Relaxed structures from a DFT study of Si on Hf's site next to interstitial H in HfZrO4 (Pc); polar orthorhombic phase, Hf and Zr in alternate (001) planes

They can include metastable forms, forms that only their symmetry keeps from distorting, and reference structures, such as a clean host or a free molecule. Many lattices were held, and may come from another functional. Learned potentials proposed many of the starting structures, and made any amorphous part.

A supercell with the defect (1 H, 15 Hf, 64 O, 1 Si and 16 Zr atoms, charge -1), relaxed in r2SCAN:
97
Lattice="10.5309 0 -0.0159 -0.0154 5.0511 10.1562 5.2654 -10.1022 -0.008" pbc="T T T"
Hf 8.069 -6.22 0.01
Hf 13.367 -6.238 -0.01
Hf 5.433 -3.861 0.022
O 11.95 -5.246 1.237
O 9.324 -4.851 1.237
O 6.677 -0.16 1.177
O 4.051 0.202 1.22
O 6.695 -5.231 1.275
O 4.061 -4.886 1.277
O 1.41 -0.216 1.258
O 9.305 0.182 1.25
O 3.342 -2.211 1.744
O 11.209 -7.952 1.847
O 5.934 -7.946 1.807
O 13.837 -7.229 1.826
O 5.952 -2.882 1.835
O 11.209 -2.899 1.806
O 8.577 -2.174 1.78
O 8.593 -7.197 1.859
Zr 5.105 -6.247 2.538
Zr 10.391 -6.201 2.486
Zr 13.013 -3.854 2.511
Zr 10.367 -1.183 2.528
Zr 7.722 1.1 2.515
Zr 2.467 1.154 2.528
Zr 7.734 -3.855 2.557
Zr 5.104 -1.141 2.589
O 6.733 -0.448 3.635
O 3.666 -0.013 3.662
O 6.488 -5.263 3.822
O 11.783 -5.245 3.788
O 9.136 -4.883 3.791
O 3.879 -4.825 3.82
O 1.16 -0.172 3.818
O 9.155 0.248 3.822
O 12.433 -2.86 4.332
O 9.794 -2.192 4.34
O 12.407 -7.891 4.417
O 15.068 -7.219 4.361
O 4.573 -2.19 4.397
O 1.946 2.179 4.387
O 9.912 -7.124 4.483
O 7.228 -2.955 4.452
H 5.277 0.593 4.829
Hf 10.707 -3.873 5.043
Hf 8.044 -6.211 5.086
Hf 13.398 -6.153 5.074
Hf 5.453 -3.865 5.09
Hf 2.796 -1.155 5.093
Hf 8.048 -1.15 5.063
Hf 10.692 1.166 5.06
Si 5.681 1.895 5.152
O 6.674 -5.259 6.345
O 11.944 -5.234 6.306
O 14.588 -4.886 6.329
O 9.299 -4.833 6.319
O 11.873 -0.221 6.313
O 9.308 0.189 6.329
O 6.748 -0.279 6.431
O 3.882 0.132 6.422
O 5.935 2.222 6.754
O 5.93 -2.901 6.925
O 11.208 -2.9 6.876
O 3.331 -2.235 6.88
O 8.609 -2.183 6.927
O 0.68 2.153 6.9
O 3.295 2.921 6.921
O 8.572 2.87 6.879
Zr 15.634 -6.261 7.609
Zr 10.322 -6.168 7.611
Zr 12.998 -3.867 7.608
Zr 7.704 -3.844 7.603
Zr 10.361 -1.193 7.6
Zr 5.084 -1.114 7.56
Zr 7.738 1.126 7.599
Zr 2.476 1.151 7.588
O 6.471 -5.239 8.894
O 11.727 -5.231 8.857
O 14.369 -4.876 8.882
O 9.113 -4.841 8.868
O 6.465 -0.173 8.925
O 11.764 -0.195 8.873
O 3.862 0.211 8.936
O 9.11 0.187 8.88
O 12.43 -2.86 9.434
O 4.532 -2.192 9.442
O 7.132 2.204 9.389
O 9.789 2.849 9.432
O 4.538 2.872 9.404
O 7.177 -2.871 9.477
O 9.81 -2.158 9.483
O 1.892 2.193 9.456
Hf 5.418 -3.874 10.144
Hf 10.687 -3.872 10.139
Hf 10.711 1.171 10.127
Hf 2.801 3.874 10.145
Hf 8.046 3.863 10.128

A supercell with the defect (1 H, 15 Hf, 64 O, 1 Si and 16 Zr atoms, charge -1), relaxed in HSE06:
97
Lattice="10.5309 0 -0.0159 -0.0154 5.0511 10.1562 5.2654 -10.1022 -0.008" pbc="T T T"
Hf 5.433 -8.921 -0.004
Hf 10.702 -8.918 -0.006
Hf 8.07 -6.226 0.02
Hf 13.368 -6.244 0.001
Hf 5.431 -3.859 0.029
Hf 2.814 -1.184 -0.001
O 11.963 -5.234 1.244
O 9.338 -4.863 1.241
O 6.694 -0.145 1.176
O 4.066 0.189 1.228
O 6.708 -5.22 1.282
O 4.073 -4.897 1.286
O 1.422 -0.203 1.263
O 9.318 0.171 1.259
O 3.35 -2.227 1.735
O 5.948 -7.929 1.794
O 11.224 -7.934 1.834
O 8.608 -7.214 1.846
O 13.852 -7.246 1.811
O 5.964 -2.867 1.821
O 11.221 -2.883 1.792
O 8.587 -2.187 1.771
Zr 5.102 -6.249 2.548
Zr 10.39 -6.198 2.493
Zr 13.009 -3.85 2.523
Zr 10.364 -1.186 2.538
Zr 7.724 1.099 2.518
Zr 2.463 1.154 2.537
Zr 7.73 -3.852 2.567
Zr 5.1 -1.148 2.598
O 6.723 -0.436 3.634
O 3.653 -0.028 3.662
O 6.474 -5.253 3.826
O 11.767 -5.228 3.79
O 9.119 -4.89 3.792
O 3.863 -4.837 3.825
O 1.145 -0.157 3.815
O 9.143 0.239 3.826
O 15.062 -7.227 4.347
O 12.421 -2.847 4.317
O 9.785 -2.199 4.325
O 7.207 -7.913 4.363
O 12.402 -7.88 4.402
O 7.215 -2.944 4.434
O 4.565 -2.204 4.379
O 9.911 -7.122 4.468
H 5.264 0.601 4.847
Hf 8.044 -6.215 5.096
Hf 13.4 -6.157 5.089
Hf 5.453 -3.862 5.1
Hf 10.705 -3.866 5.054
Hf 2.797 -1.162 5.104
Hf 8.038 -1.149 5.066
Hf 10.688 1.169 5.066
Si 5.683 1.907 5.148
O 11.96 -5.217 6.312
O 14.605 -4.904 6.336
O 9.313 -4.846 6.326
O 11.878 -0.211 6.315
O 9.313 0.18 6.333
O 6.69 -5.246 6.352
O 6.757 -0.271 6.443
O 3.881 0.11 6.441
O 5.95 2.247 6.741
O 5.944 -2.888 6.913
O 11.219 -2.883 6.864
O 3.347 -2.26 6.863
O 8.618 -2.198 6.91
O 0.693 2.167 6.887
O 3.307 2.902 6.908
O 8.587 2.854 6.869
Zr 15.635 -6.268 7.619
Zr 10.315 -6.174 7.623
Zr 12.993 -3.864 7.618
Zr 7.706 -3.84 7.612
Zr 10.354 -1.195 7.604
Zr 5.083 -1.12 7.571
Zr 2.474 1.145 7.594
Zr 7.738 1.126 7.607
O 6.454 -5.227 8.896
O 11.708 -5.217 8.857
O 9.094 -4.857 8.872
O 14.352 -4.89 8.884
O 6.452 -0.162 8.928
O 11.748 -0.184 8.872
O 3.849 0.2 8.944
O 9.095 0.173 8.881
O 12.423 -2.848 9.42
O 4.524 -2.203 9.426
O 1.885 2.203 9.438
O 7.124 2.214 9.374
O 9.782 2.837 9.418
O 4.53 2.862 9.394
O 7.169 -2.86 9.462
O 9.8 -2.171 9.463
Hf 10.713 1.176 10.134
Hf 8.045 3.855 10.135

A supercell with the defect (1 H, 15 Hf, 64 O, 1 Si and 16 Zr atoms, charge -1), relaxed in PBEsol:
97
Lattice="10.5309 0 -0.0159 -0.0154 5.0511 10.1562 5.2654 -10.1022 -0.008" pbc="T T T"
Hf 8.071 -6.221 0.009
Hf 13.368 -6.24 -0.01
Hf 5.433 -3.859 0.021
O 11.95 -5.245 1.245
O 9.323 -4.851 1.245
O 6.676 -0.16 1.184
O 4.052 0.201 1.229
O 6.695 -5.231 1.282
O 4.06 -4.887 1.284
O 1.411 -0.215 1.266
O 9.305 0.181 1.258
O 3.346 -2.215 1.742
O 5.939 -7.943 1.804
O 11.216 -7.947 1.841
O 13.845 -7.236 1.82
O 5.956 -2.879 1.832
O 11.213 -2.895 1.802
O 8.581 -2.177 1.779
O 8.599 -7.203 1.854
Zr 5.103 -6.246 2.536
Zr 10.389 -6.2 2.487
Zr 13.01 -3.856 2.51
Zr 10.365 -1.182 2.528
Zr 7.719 1.098 2.515
Zr 2.465 1.153 2.527
Zr 7.732 -3.857 2.554
Zr 5.102 -1.141 2.586
O 6.724 -0.441 3.641
O 3.668 -0.011 3.666
O 6.485 -5.262 3.825
O 11.781 -5.244 3.791
O 9.133 -4.881 3.794
O 3.876 -4.825 3.822
O 1.16 -0.174 3.822
O 9.152 0.246 3.826
O 12.433 -2.862 4.326
O 9.794 -2.189 4.335
O 12.414 -7.895 4.407
O 15.069 -7.216 4.355
O 7.226 -2.952 4.441
O 4.57 -2.188 4.389
O 1.946 2.178 4.379
O 9.911 -7.119 4.477
H 5.258 0.561 4.833
Hf 10.707 -3.873 5.041
Hf 8.045 -6.21 5.086
Hf 13.397 -6.154 5.073
Hf 5.453 -3.864 5.087
Hf 2.794 -1.158 5.093
Hf 8.049 -1.148 5.062
Hf 10.694 1.168 5.059
Si 5.68 1.881 5.156
O 11.942 -5.232 6.313
O 14.588 -4.886 6.335
O 9.296 -4.829 6.326
O 11.874 -0.217 6.32
O 9.308 0.19 6.336
O 6.673 -5.257 6.352
O 6.745 -0.272 6.436
O 3.883 0.13 6.43
O 5.945 2.232 6.766
O 5.935 -2.894 6.92
O 11.212 -2.894 6.871
O 3.339 -2.241 6.875
O 8.61 -2.184 6.925
O 0.687 2.159 6.897
O 3.301 2.916 6.917
O 8.58 2.866 6.875
Zr 15.631 -6.259 7.607
Zr 10.318 -6.163 7.608
Zr 12.994 -3.868 7.606
Zr 7.699 -3.845 7.603
Zr 10.358 -1.191 7.599
Zr 5.081 -1.114 7.564
Zr 7.736 1.126 7.602
Zr 2.473 1.15 7.59
O 6.469 -5.24 8.897
O 11.726 -5.232 8.86
O 14.367 -4.875 8.884
O 9.11 -4.84 8.873
O 6.464 -0.174 8.929
O 11.762 -0.196 8.877
O 3.861 0.211 8.94
O 9.109 0.187 8.885
O 12.431 -2.863 9.427
O 4.532 -2.191 9.434
O 7.135 2.2 9.388
O 4.539 2.875 9.399
O 9.79 2.851 9.426
O 7.177 -2.873 9.47
O 9.811 -2.156 9.475
O 1.894 2.19 9.451
Hf 5.419 -3.875 10.144
Hf 10.688 -3.872 10.137
Hf 10.712 1.171 10.126
Hf 2.803 3.874 10.144
Hf 8.047 3.863 10.127

A supercell with the defect (1 H, 15 Hf, 64 O, 1 Si and 16 Zr atoms, charge -1), relaxed in RPBE:
97
Lattice="10.5309 0 -0.0159 -0.0154 5.0511 10.1562 5.2654 -10.1022 -0.008" pbc="T T T"
Hf 8.07 -6.218 0
Hf 13.368 -6.237 -0.02
Hf 5.436 -3.86 0.014
O 11.936 -5.259 1.236
O 9.308 -4.839 1.24
O 6.656 -0.178 1.178
O 4.035 0.217 1.217
O 9.289 0.195 1.247
O 6.681 -5.244 1.272
O 4.046 -4.875 1.271
O 1.396 -0.23 1.257
O 5.922 -7.959 1.828
O 13.824 -7.219 1.848
O 11.199 -2.909 1.828
O 3.336 -2.2 1.762
O 8.569 -2.167 1.796
O 11.198 -7.966 1.864
O 8.581 -7.188 1.878
O 5.942 -2.895 1.856
Zr 5.1 -6.246 2.526
Zr 10.388 -6.206 2.481
Zr 7.732 -3.86 2.548
Zr 13.01 -3.855 2.5
Zr 10.361 -1.177 2.518
Zr 7.713 1.098 2.509
Zr 2.467 1.151 2.518
Zr 5.102 -1.133 2.577
O 6.732 -0.455 3.633
O 3.685 0.012 3.662
O 6.498 -5.278 3.812
O 11.794 -5.264 3.78
O 9.148 -4.876 3.785
O 3.888 -4.812 3.808
O 1.173 -0.191 3.813
O 9.161 0.26 3.812
O 15.085 -7.2 4.375
O 12.456 -2.882 4.35
O 4.59 -2.166 4.413
O 9.812 -2.172 4.355
O 1.962 2.157 4.402
O 7.16 2.181 4.445
O 9.919 -7.128 4.496
O 7.249 -2.972 4.465
H 5.277 0.566 4.798
Hf 10.708 -3.875 5.032
Hf 8.045 -6.214 5.078
Hf 13.392 -6.154 5.06
Hf 5.452 -3.865 5.078
Hf 2.8 -1.149 5.082
Hf 8.049 -1.148 5.058
Hf 10.698 1.167 5.052
Si 5.68 1.862 5.166
O 6.655 -5.271 6.341
O 11.926 -5.248 6.304
O 14.569 -4.866 6.325
O 9.282 -4.816 6.316
O 11.868 -0.229 6.313
O 9.299 0.202 6.327
O 6.731 -0.269 6.412
O 3.89 0.162 6.403
O 5.92 2.202 6.783
O 5.92 -2.904 6.941
O 11.196 -2.911 6.896
O 3.32 -2.209 6.908
O 0.67 2.144 6.921
O 3.284 2.935 6.944
O 8.56 2.885 6.898
O 8.595 -2.165 6.955
Zr 5.083 -1.103 7.547
Zr 15.628 -6.256 7.598
Zr 10.319 -6.161 7.597
Zr 12.995 -3.868 7.594
Zr 7.699 -3.847 7.592
Zr 10.361 -1.188 7.594
Zr 2.476 1.15 7.581
Zr 7.738 1.127 7.59
O 11.742 -5.248 8.848
O 6.484 -5.254 8.884
O 14.381 -4.858 8.871
O 9.126 -4.822 8.859
O 6.478 -0.188 8.913
O 11.778 -0.211 8.867
O 3.876 0.225 8.921
O 9.124 0.205 8.874
O 12.451 -2.883 9.449
O 7.153 2.183 9.404
O 4.558 2.893 9.416
O 9.81 2.872 9.447
O 7.197 -2.893 9.492
O 4.554 -2.168 9.458
O 9.833 -2.134 9.501
O 1.914 2.169 9.475
Hf 5.419 -3.875 10.136
Hf 10.688 -3.873 10.127
Hf 10.711 1.169 10.121
Hf 2.802 3.876 10.135
Hf 8.048 3.867 10.118
